Relaxed surfaces of Sr2InGaO5 (Ima2)

Miller indices refer to the conventional cell with roughly a = 15.2 Å, b = 6.0 Å, c = 5.8 Å. A slab's termination, or an adsorbate's site, needn't be the most stable one. Unless it was free, the lattice is the bulk crystal's, which may come from another functional.

A (010) slab with H added as an adsorbate (6 Ga, 1 H, 6 In, 30 O and 12 Sr atoms, net moment 1 μB), relaxed in r2SCAN with the first 34 atoms held:
55
Lattice="5.7488 0 0 0 15.1654 0 0 0 24.3844" pbc="T T F"
O 1.028 7.585 6.805
O 1.028 15.163 6.805
O 0.783 11.374 7.157
O 3.272 2.233 7.605
O 3.272 5.35 7.605
Ga 2.467 11.374 7.647
In 2.702 0.17 7.912
Sr 5.708 1.767 7.935
Sr 5.708 5.816 7.935
In 2.702 7.413 7.912
Sr 5.648 9.351 7.967
Sr 5.648 13.397 7.967
O 3.161 9.786 8.153
O 3.161 12.962 8.153
Ga 2.843 3.791 8.444
O 1.002 3.791 8.992
O 4.322 0.133 9.339
O 4.322 7.45 9.339
O 1.519 0.391 9.594
O 1.519 7.191 9.594
O 3.834 3.791 10.086
O 0.215 9.806 10.418
O 0.215 12.942 10.418
Ga 5.667 3.791 10.592
Sr 2.863 9.286 10.695
Sr 2.863 13.462 10.695
In 5.747 0 10.942
In 5.747 7.583 10.942
Sr 2.863 1.704 11.19
Sr 2.863 5.879 11.19
Ga 5.667 11.374 11.292
O 0.215 2.224 11.466
O 0.215 5.359 11.466
O 3.834 11.374 11.799
O 1.502 8.003 12.292
O 4.232 14.948 12.363
O 4.298 7.716 12.516
O 1.394 14.895 12.542
O 0.969 11.369 12.894
Ga 2.803 11.324 13.432
O 3.214 2.409 13.577
Sr 5.589 1.755 13.833
O 3.09 5.501 13.78
Sr 5.608 13.374 13.842
Sr 5.591 5.809 13.919
Sr 5.66 9.331 13.927
In 2.651 7.733 13.983
In 2.796 14.98 14.109
Ga 2.417 3.875 14.191
O 3.235 9.779 14.289
O 3.208 12.864 14.292
O 0.744 3.754 14.715
O 0.947 7.574 15.076
O 0.86 15.091 15.28
H 1.002 15.164 16.227

A (010) slab (6 Ga, 6 In, 30 O and 12 Sr atoms), relaxed in r2SCAN with the first 34 atoms held:
54
Lattice="5.7488 0 0 0 15.1654 0 0 0 24.3844" pbc="T T F"
O 1.028 7.585 6.805
O 1.028 15.163 6.805
O 0.783 11.374 7.157
O 3.272 2.233 7.605
O 3.272 5.35 7.605
Ga 2.467 11.374 7.647
In 2.702 0.17 7.912
Sr 5.708 1.767 7.935
Sr 5.708 5.816 7.935
In 2.702 7.413 7.912
Sr 5.648 9.351 7.967
Sr 5.648 13.397 7.967
O 3.161 9.786 8.153
O 3.161 12.962 8.153
Ga 2.843 3.791 8.444
O 1.002 3.791 8.992
O 4.322 0.133 9.339
O 4.322 7.45 9.339
O 1.519 0.391 9.594
O 1.519 7.191 9.594
O 3.834 3.791 10.086
O 0.215 9.806 10.418
O 0.215 12.942 10.418
Ga 5.667 3.791 10.592
Sr 2.863 9.286 10.695
Sr 2.863 13.462 10.695
In 5.747 0 10.942
In 5.747 7.583 10.942
Sr 2.863 1.704 11.19
Sr 2.863 5.879 11.19
Ga 5.667 11.374 11.292
O 0.215 2.224 11.466
O 0.215 5.359 11.466
O 3.834 11.374 11.799
O 1.519 7.976 12.291
O 1.519 14.769 12.29
O 4.323 7.714 12.547
O 4.322 15.034 12.545
O 1.001 11.374 12.893
Ga 2.842 11.374 13.44
O 3.159 2.205 13.732
O 3.161 5.379 13.732
Sr 5.646 1.766 13.919
Sr 5.647 5.817 13.918
Sr 5.706 13.396 13.949
In 2.702 7.753 13.972
Sr 5.707 9.352 13.95
In 2.701 14.995 13.972
Ga 2.463 3.792 14.237
O 3.272 9.816 14.28
O 3.271 12.932 14.28
O 0.778 3.792 14.726
O 1.025 0 15.078
O 1.027 7.583 15.079
